Relaxed structures from a DFT study of these cases:
- tetrakis(dimethylamido)zirconium adsorbed on TiN(111), with a full layer of O in the places of the next N, and H on one O in three
- the reaction O-H* + Zr(NMe2)4 → O-Zr(NMe2)3* + HNMe2 (Zr(NMe2)4 = tetrakis(dimethylamido)zirconium) on TiN(111), with a full layer of O in the places of the next N, and H on one O in three

They can include metastable forms and reference structures, such as a clean host or a free molecule. Learned potentials proposed many of the starting structures, and made any amorphous part.

A slab (C8H28N40O24Ti48Zr), relaxed in r2SCAN+rVV10 with the first 48 atoms held:
149
Lattice="10.3475 0 0 -5.1737 8.9612 0 0 0 32.5" pbc="T T F"
O 1.725 0 6
O 6.898 0 6
O -0.862 1.494 6
O 4.312 1.494 6
O 1.725 2.987 6
O 6.898 2.987 6
O -0.862 4.481 6
O 4.312 4.481 6
O -3.449 5.974 6
O 1.725 5.974 6
O -0.862 7.468 6
O 4.312 7.468 6
Ti 3.449 0 6.95
Ti 8.623 0 6.95
Ti 0.862 1.494 6.95
Ti 6.036 1.494 6.95
Ti -1.725 2.987 6.95
Ti 3.449 2.987 6.95
Ti 0.862 4.481 6.95
Ti 6.036 4.481 6.95
Ti -1.725 5.974 6.95
Ti 3.449 5.974 6.95
Ti -4.312 7.468 6.95
Ti 0.862 7.468 6.95
N 0 0 8.17
N 5.174 0 8.17
N 2.587 1.494 8.17
N 7.761 1.494 8.17
N 0 2.987 8.17
N 5.174 2.987 8.17
N -2.587 4.481 8.17
N 2.587 4.481 8.17
N 0 5.974 8.17
N 5.174 5.974 8.17
N -2.587 7.468 8.17
N 2.587 7.468 8.17
Ti 1.725 0 9.389
Ti 6.898 0 9.389
Ti -0.862 1.494 9.389
Ti 4.312 1.494 9.389
Ti 1.725 2.987 9.389
Ti 6.898 2.987 9.389
Ti -0.862 4.481 9.389
Ti 4.312 4.481 9.389
Ti -3.449 5.974 9.389
Ti 1.725 5.974 9.389
Ti -0.862 7.468 9.389
Ti 4.312 7.468 9.389
N 0.863 1.491 10.61
N 6.034 1.498 10.613
N -1.721 2.985 10.612
N 3.449 2.986 10.611
N 0.86 4.479 10.611
N 6.033 4.478 10.614
N -1.724 5.975 10.612
N 3.444 5.978 10.616
N -4.31 7.465 10.611
N 0.865 7.471 10.613
N -1.726 8.959 10.612
N 3.45 8.958 10.615
Ti 5.173 0.006 11.841
Ti 2.589 1.493 11.82
Ti 7.751 1.488 11.832
Ti 0.01 2.976 11.849
Ti 2.589 4.479 11.838
Ti 7.758 4.476 11.824
Ti 0.008 5.976 11.826
Ti 5.165 5.978 11.832
Ti -5.17 8.959 11.838
Ti 5.16 2.988 11.853
Ti -2.589 7.466 11.856
Ti 2.58 7.474 11.852
N 1.715 2.987 13.05
N 1.72 0.005 13.062
N -0.863 1.503 13.055
N 4.31 1.494 13.064
N 6.899 2.984 13.07
N -0.869 4.486 13.06
N 4.318 4.468 13.062
N -3.449 5.978 13.059
N 1.728 5.98 13.076
N -0.87 7.464 13.053
N 4.307 7.462 13.078
N 1.735 8.943 13.074
Ti 3.463 0.006 14.227
Ti 8.679 0.066 14.248
Ti 6.079 1.425 14.233
Ti 0.857 1.474 14.247
Ti 3.387 2.993 14.209
Ti 6.082 4.544 14.247
Ti 8.606 2.989 14.288
Ti 0.862 4.515 14.253
Ti 3.481 5.885 14.252
Ti -1.717 5.958 14.284
Ti 0.77 7.475 14.253
Ti 6.007 7.461 14.274
O 0.003 2.996 15.243
O 0.01 0.001 15.3
O 5.154 0.011 15.306
O 7.763 1.496 15.28
O 5.175 2.982 15.303
O -2.584 4.475 15.282
O 2.578 4.456 15.307
O -0.002 5.971 15.286
O 5.171 5.971 15.284
O -2.587 7.461 15.253
O 2.586 7.465 15.386
O 2.577 1.498 15.521
H 4.968 2.84 16.271
H 2.598 7.474 16.346
H 0.731 3.055 16.616
H -2.417 8.051 16.64
H 6.64 2.012 17.479
N 0.923 2.923 17.645
H -3.924 6.803 17.582
H -4.594 8.421 17.63
H -0.583 1.442 17.685
Zr 2.8 1.643 17.65
H -1.171 3.098 17.727
H 5.859 4.29 17.659
H 2.074 4.676 17.692
N -2.477 8.332 17.663
H 5.542 0.683 17.754
N 4.634 2.585 17.844
H 4.147 4.636 17.826
H -0.466 7.744 17.795
H 0.365 4.926 18.007
C -3.801 7.791 18.04
C 5.775 1.701 18.081
C -0.392 2.43 18.107
C 4.941 3.974 18.172
C 1.207 4.255 18.204
H -1.623 6.508 18.282
C -1.402 7.58 18.329
H 6.064 1.682 19.141
H -3.886 7.713 19.122
H -0.429 2.401 19.194
H 5.083 4.116 19.252
H 1.39 4.179 19.278
H -1.309 7.892 19.372
H 0.638 0.662 19.821
N 2.56 1.544 19.753
H 4.416 2.41 20.264
C 1.424 1.019 20.483
C 3.521 2.014 20.734
H 1.715 0.18 21.137
H 0.982 1.785 21.141
H 3.825 1.205 21.418
H 3.091 2.809 21.367

A slab (C8H28N40O24Ti48Zr), relaxed in r2SCAN+rVV10 with the first 48 atoms held:
149
Lattice="10.3475 0 0 -5.1737 8.9612 0 0 0 32.5" pbc="T T F"
O 1.725 0 6
O 6.898 0 6
O -0.862 1.494 6
O 4.312 1.494 6
O 1.725 2.987 6
O 6.898 2.987 6
O -0.862 4.481 6
O 4.312 4.481 6
O -3.449 5.974 6
O 1.725 5.974 6
O -0.862 7.468 6
O 4.312 7.468 6
Ti 3.449 0 6.95
Ti 8.623 0 6.95
Ti 0.862 1.494 6.95
Ti 6.036 1.494 6.95
Ti -1.725 2.987 6.95
Ti 3.449 2.987 6.95
Ti 0.862 4.481 6.95
Ti 6.036 4.481 6.95
Ti -1.725 5.974 6.95
Ti 3.449 5.974 6.95
Ti -4.312 7.468 6.95
Ti 0.862 7.468 6.95
N 0 0 8.17
N 5.174 0 8.17
N 2.587 1.494 8.17
N 7.761 1.494 8.17
N 0 2.987 8.17
N 5.174 2.987 8.17
N -2.587 4.481 8.17
N 2.587 4.481 8.17
N 0 5.974 8.17
N 5.174 5.974 8.17
N -2.587 7.468 8.17
N 2.587 7.468 8.17
Ti 1.725 0 9.389
Ti 6.898 0 9.389
Ti -0.862 1.494 9.389
Ti 4.312 1.494 9.389
Ti 1.725 2.987 9.389
Ti 6.898 2.987 9.389
Ti -0.862 4.481 9.389
Ti 4.312 4.481 9.389
Ti -3.449 5.974 9.389
Ti 1.725 5.974 9.389
Ti -0.862 7.468 9.389
Ti 4.312 7.468 9.389
N 8.62 0 10.614
N 0.859 1.495 10.612
N 6.033 1.493 10.611
N 3.45 2.987 10.612
N 8.62 2.988 10.611
N 0.863 4.478 10.611
N 6.035 4.479 10.612
N -1.725 5.973 10.611
N 3.452 5.978 10.613
N -4.307 7.468 10.613
N 0.868 7.464 10.616
N -1.726 8.957 10.614
Ti 2.584 1.489 11.823
Ti 7.756 1.496 11.836
Ti -0.012 2.991 11.849
Ti 2.586 4.489 11.827
Ti 7.758 4.484 11.819
Ti -0.004 5.974 11.839
Ti 5.179 5.976 11.844
Ti 2.596 7.467 11.85
Ti 0.006 8.956 11.831
Ti 5.173 8.95 11.832
Ti 5.175 2.987 11.855
Ti -2.579 7.455 11.852
N 1.722 0.002 13.069
N -0.854 1.498 13.054
N 4.314 1.493 13.059
N 1.73 2.985 13.061
N 6.903 2.985 13.06
N -0.858 4.476 13.053
N 4.314 4.471 13.052
N -3.447 5.973 13.065
N 1.728 5.978 13.075
N -0.877 7.468 13.061
N 4.292 7.467 13.074
N 1.724 8.953 13.076
Ti 8.652 0.08 14.245
Ti 8.608 2.974 14.238
Ti 6.029 4.496 14.229
Ti -1.689 5.934 14.216
Ti 0.772 7.45 14.249
Ti 5.966 7.473 14.231
Ti 3.477 0.063 14.257
Ti 0.872 1.485 14.294
Ti 6.046 1.46 14.272
Ti 3.429 2.983 14.272
Ti 0.892 4.495 14.265
Ti 3.505 5.901 14.253
O 0.005 2.997 15.248
O -0.003 0.007 15.273
O 2.58 1.494 15.281
O 7.751 1.504 15.297
O 5.173 2.976 15.254
O 2.587 4.478 15.281
O -0.01 5.956 15.3
O 5.201 5.961 15.319
O -2.586 7.471 15.305
O 0 8.957 15.281
O 2.585 7.466 15.386
O -2.579 4.475 15.531
H -2.674 7.231 16.306
H 2.563 7.488 16.346
H 5.543 3.248 16.648
H -0.502 3.638 16.619
H 8.97 1.757 17.271
H 4.227 4.997 17.535
H -4.065 8.571 17.485
N -0.752 3.724 17.631
Zr 7.547 4.746 17.607
H 0.573 5.333 17.557
H 5.379 7.076 17.553
H 3.578 3.371 17.676
N 5.68 3.477 17.692
N -2.886 6.843 17.762
H 6.792 1.706 17.922
H -1.626 8.52 17.938
H 0.227 1.882 17.983
C -0.786 2.292 18.017
C 4.361 4.041 18.045
C -4.115 7.6 17.992
H 5.052 1.502 18.085
H -0.809 6.975 18.093
H 1.276 3.854 18.209
C 0.379 4.48 18.208
C 5.889 2.164 18.327
C -1.728 7.507 18.35
H -1.212 2.145 19.007
H 4.265 4.161 19.124
H -4.292 7.768 19.063
H 0.165 4.821 19.219
H 5.984 2.273 19.409
H -1.806 7.572 19.444
H 5.982 5.566 19.493
N -2.547 4.479 19.677
C 6.64 5.133 20.255
H -0.838 3.48 20.402
C -1.762 3.928 20.753
H 6.021 4.432 20.838
H -3.424 5.96 20.925
H 8.031 3.153 21.309
H -1.492 4.705 21.487

A slab (C8H28N40O24Ti48Zr), relaxed in r2SCAN+rVV10 with the first 48 atoms held:
149
Lattice="10.3475 0 0 -5.1737 8.9612 0 0 0 32.5" pbc="T T F"
O 1.725 0 6
O 6.898 0 6
O -0.862 1.494 6
O 4.312 1.494 6
O 1.725 2.987 6
O 6.898 2.987 6
O -0.862 4.481 6
O 4.312 4.481 6
O -3.449 5.974 6
O 1.725 5.974 6
O -0.862 7.468 6
O 4.312 7.468 6
Ti 3.449 0 6.95
Ti 8.623 0 6.95
Ti 0.862 1.494 6.95
Ti 6.036 1.494 6.95
Ti -1.725 2.987 6.95
Ti 3.449 2.987 6.95
Ti 0.862 4.481 6.95
Ti 6.036 4.481 6.95
Ti -1.725 5.974 6.95
Ti 3.449 5.974 6.95
Ti -4.312 7.468 6.95
Ti 0.862 7.468 6.95
N 0 0 8.17
N 5.174 0 8.17
N 2.587 1.494 8.17
N 7.761 1.494 8.17
N 0 2.987 8.17
N 5.174 2.987 8.17
N -2.587 4.481 8.17
N 2.587 4.481 8.17
N 0 5.974 8.17
N 5.174 5.974 8.17
N -2.587 7.468 8.17
N 2.587 7.468 8.17
Ti 1.725 0 9.389
Ti 6.898 0 9.389
Ti -0.862 1.494 9.389
Ti 4.312 1.494 9.389
Ti 1.725 2.987 9.389
Ti 6.898 2.987 9.389
Ti -0.862 4.481 9.389
Ti 4.312 4.481 9.389
Ti -3.449 5.974 9.389
Ti 1.725 5.974 9.389
Ti -0.862 7.468 9.389
Ti 4.312 7.468 9.389
N 0.865 1.497 10.614
N 6.036 1.493 10.612
N -1.719 2.984 10.616
N 3.453 2.988 10.613
N 0.86 4.48 10.614
N 6.035 4.476 10.614
N -1.728 5.974 10.611
N 3.446 5.976 10.612
N -4.311 7.468 10.612
N 0.86 7.468 10.611
N -1.726 8.96 10.612
N 3.45 8.959 10.612
Ti -0.001 0.009 11.828
Ti 5.171 0.004 11.819
Ti 2.592 1.495 11.844
Ti 7.757 1.493 11.84
Ti -2.58 4.475 11.832
Ti 2.586 4.47 11.833
Ti -0.005 5.977 11.836
Ti 5.17 5.969 11.824
Ti 2.575 7.471 11.85
Ti 0.01 2.986 11.851
Ti 5.182 2.975 11.853
Ti -2.585 7.467 11.856
N -0.858 1.498 13.076
N 4.314 1.492 13.065
N 1.705 2.987 13.075
N 6.884 2.988 13.062
N -0.863 4.473 13.076
N 4.309 4.483 13.069
N -3.446 5.974 13.059
N 1.733 5.978 13.054
N -0.858 7.466 13.06
N 4.317 7.465 13.061
N -3.447 8.952 13.053
N 1.729 8.956 13.053
Ti 3.441 0.015 14.228
Ti 6.072 1.454 14.216
Ti 3.379 2.992 14.231
Ti 8.533 2.97 14.249
Ti 0.892 4.561 14.246
Ti 0.848 7.455 14.238
Ti 8.653 0.014 14.264
Ti 0.919 1.419 14.253
Ti 6.065 4.544 14.257
Ti -1.714 5.94 14.272
Ti 3.459 5.965 14.294
Ti 6.016 7.463 14.273
O 2.591 7.477 15.249
O 2.614 1.481 15.32
O 7.751 1.475 15.301
O 5.174 2.99 15.305
O 2.584 4.487 15.274
O 7.761 4.477 15.281
O -0.01 5.984 15.298
O 5.168 5.975 15.281
O -2.587 7.456 15.255
O -5.173 8.959 15.282
O -0.001 2.986 15.387
O 0.01 8.955 15.531
H 5.087 2.748 16.304
H -0.023 3.008 16.347
H -2.216 7.727 16.646
H 2.089 8.112 16.62
H 1.2 6.235 17.269
H 1.649 0.518 17.536
H 3.706 4.088 17.487
Zr 4.963 0.26 17.607
H 8.352 0.832 17.554
H 2.799 2.597 17.571
N 1.836 8.197 17.632
H -4.179 7.855 17.674
N -2.078 7.955 17.691
N 4.881 2.358 17.763
H 6.145 4.033 17.925
H -0.97 6.18 17.919
C 3.658 3.12 17.999
H 2.806 6.35 17.977
C 1.795 6.766 18.015
C -3.394 8.523 18.044
H 6.962 2.488 18.068
H -2.712 5.981 18.08
H 3.857 8.315 18.237
C 2.966 8.95 18.214
C 6.047 3.02 18.338
C -1.872 6.641 18.324
H 1.371 6.618 19.005
H 3.491 3.294 19.071
H -3.49 8.641 19.124
H 7.917 0.346 19.217
H 5.983 3.084 19.433
H -1.779 6.748 19.406
H 3.4 1.082 19.494
N 0.043 8.954 19.678
C 4.057 0.647 20.256
H 1.751 7.951 20.402
C 0.824 8.395 20.753
H -1.738 8.909 20.839
H 4.342 1.474 20.925
H 0.268 7.615 21.3
H 6.263 0.205 21.495

A slab (C6H21N39O24Ti48Zr), relaxed in r2SCAN+rVV10 with the first 48 atoms held:
139
Lattice="10.3475 0 0 -5.1737 8.9612 0 0 0 32.5" pbc="T T F"
O 1.725 0 6
O 6.898 0 6
O -0.862 1.494 6
O 4.311 1.494 6
O 1.725 2.987 6
O 6.898 2.987 6
O -0.862 4.481 6
O 4.311 4.481 6
O -3.449 5.974 6
O 1.725 5.974 6
O -0.862 7.468 6
O 4.312 7.468 6
Ti 3.449 0 6.95
Ti 8.623 0 6.95
Ti 0.862 1.494 6.95
Ti 6.036 1.494 6.95
Ti -1.725 2.987 6.95
Ti 3.449 2.987 6.95
Ti 0.862 4.481 6.95
Ti 6.036 4.481 6.95
Ti -1.725 5.974 6.95
Ti 3.449 5.974 6.95
Ti -4.311 7.468 6.95
Ti 0.862 7.468 6.95
N 0 0 8.17
N 5.174 0 8.17
N 2.587 1.494 8.17
N 7.761 1.494 8.17
N 0 2.987 8.17
N 5.174 2.987 8.17
N -2.587 4.481 8.17
N 2.587 4.481 8.17
N 0 5.974 8.17
N 5.174 5.974 8.17
N -2.587 7.468 8.17
N 2.587 7.468 8.17
Ti 1.725 0 9.389
Ti 6.898 0 9.389
Ti -0.862 1.494 9.389
Ti 4.311 1.494 9.389
Ti 1.725 2.987 9.389
Ti 6.898 2.987 9.389
Ti -0.862 4.481 9.389
Ti 4.311 4.481 9.389
Ti -3.449 5.974 9.389
Ti 1.725 5.974 9.389
Ti -0.862 7.468 9.389
Ti 4.312 7.468 9.389
N 0.859 1.497 10.612
N 6.034 1.496 10.612
N -1.72 2.987 10.613
N 3.454 2.987 10.612
N 0.86 4.477 10.611
N 6.034 4.477 10.612
N -1.727 5.977 10.612
N 3.448 5.976 10.61
N -4.308 7.467 10.611
N 0.866 7.466 10.61
N -1.728 8.956 10.612
N 3.446 8.958 10.609
Ti 2.585 1.493 11.831
Ti 7.761 1.494 11.832
Ti 0.002 2.992 11.849
Ti 5.178 2.983 11.848
Ti 2.587 4.478 11.833
Ti 7.76 4.478 11.84
Ti -0.004 5.973 11.831
Ti 5.173 5.971 11.832
Ti -2.593 7.467 11.848
Ti 2.587 7.467 11.848
Ti -0.002 8.959 11.831
Ti 5.173 8.96 11.831
N -0.862 1.496 13.069
N 4.314 1.505 13.064
N 1.71 2.982 13.065
N 6.884 2.987 13.069
N -0.859 4.466 13.069
N 4.314 4.477 13.069
N -3.441 5.983 13.069
N 1.728 5.981 13.058
N -0.868 7.464 13.069
N 4.3 7.465 13.058
N -3.441 8.95 13.064
N 1.729 8.952 13.058
Ti 3.495 0.068 14.247
Ti 0.899 1.417 14.246
Ti 6.075 1.426 14.239
Ti 3.365 2.991 14.245
Ti 0.899 4.546 14.238
Ti 5.957 7.465 14.239
Ti 8.642 0.032 14.257
Ti 8.538 2.977 14.252
Ti 6.071 4.555 14.253
Ti -1.678 5.902 14.253
Ti 3.469 5.938 14.259
Ti 0.821 7.465 14.258
O 2.586 1.49 15.271
O 7.757 1.48 15.282
O 2.587 4.479 15.256
O 7.759 4.478 15.272
O 0.008 5.976 15.282
O 5.165 5.978 15.282
O -0.002 8.957 15.256
O 5.17 8.96 15.256
O -0.002 2.983 15.38
O 5.171 2.987 15.38
O -2.585 7.466 15.38
O 2.585 7.466 15.393
H -0.003 2.985 16.343
H 5.172 2.985 16.343
H -2.586 7.466 16.343
H 4.97 1.04 17.526
H 6.723 1.259 17.483
H 1.799 3.791 17.533
H 0.731 5.198 17.474
H 5.481 6.992 17.485
Zr 2.587 7.474 17.508
H -4.175 8.618 17.525
C 5.903 0.829 18.069
C 1.509 4.707 18.069
C 5.521 7.919 18.069
H -0.347 1.536 18.174
H 4.097 4.036 18.205
N 2.658 5.575 18.244
H -1.152 7.895 18.173
N 0.902 8.359 18.237
N 4.197 8.488 18.239
C 9.439 0.844 18.825
C 3.763 4.868 18.848
C -0.271 7.756 18.823
H 5.861 1.343 19.041
H 8.443 1.258 18.985
H 1.077 4.417 19.039
H 4.611 5.531 19.018
H -0.129 6.687 18.981
H -4.359 7.697 19.041
H -0.392 0.826 19.795
H 3.477 4.431 19.816
H -0.514 8.211 19.794
